Relaxed crystal structures

Ti6CoGa2 (P-62m), relaxed in PBE:
{"group": "P-62m", "cell": {"a": 7.351, "c": 3.082}, "sites": [["Ti", "3f", 0.3951, 0, 0], ["Ti", "3g", 0.7472, 0, 0.5], ["Co", "1a", 0, 0, 0], ["Ga", "2d", "1/3", "2/3", 0.5]]}

Y6CoTe2 (P-62m), relaxed in PBE:
{"group": "P-62m", "cell": {"a": 8.363, "c": 3.952}, "sites": [["Y", "3f", 0.3993, 0, 0], ["Y", "3g", 0.7639, 0, 0.5], ["Co", "1a", 0, 0, 0], ["Te", "2d", "1/3", "2/3", 0.5]]}

Sc6CoSb2 (P-62m), relaxed in PBE:
{"group": "P-62m", "cell": {"a": 7.695, "c": 3.845}, "sites": [["Sc", "3f", 0.3897, 0, 0], ["Sc", "3g", 0.7657, 0, 0.5], ["Co", "1a", 0, 0, 0], ["Sb", "2d", "1/3", "2/3", 0.5]]}

Sc6CoSn2 (P-62m), relaxed in PBE:
{"group": "P-62m", "cell": {"a": 8.009, "c": 3.574}, "sites": [["Sc", "3f", 0.3844, 0, 0], ["Sc", "3g", 0.7645, 0, 0.5], ["Co", "1a", 0, 0, 0], ["Sn", "2d", "1/3", "2/3", 0.5]]}

Zr3Ti3CoZn2 (P-62m), relaxed in PBE:
{"group": "P-62m", "cell": {"a": 7.655, "c": 3.174}, "sites": [["Zr", "3f", 0.3972, 0, 0], ["Ti", "3g", 0.7594, 0, 0.5], ["Co", "1a", 0, 0, 0], ["Zn", "2d", "1/3", "2/3", 0.5]]}
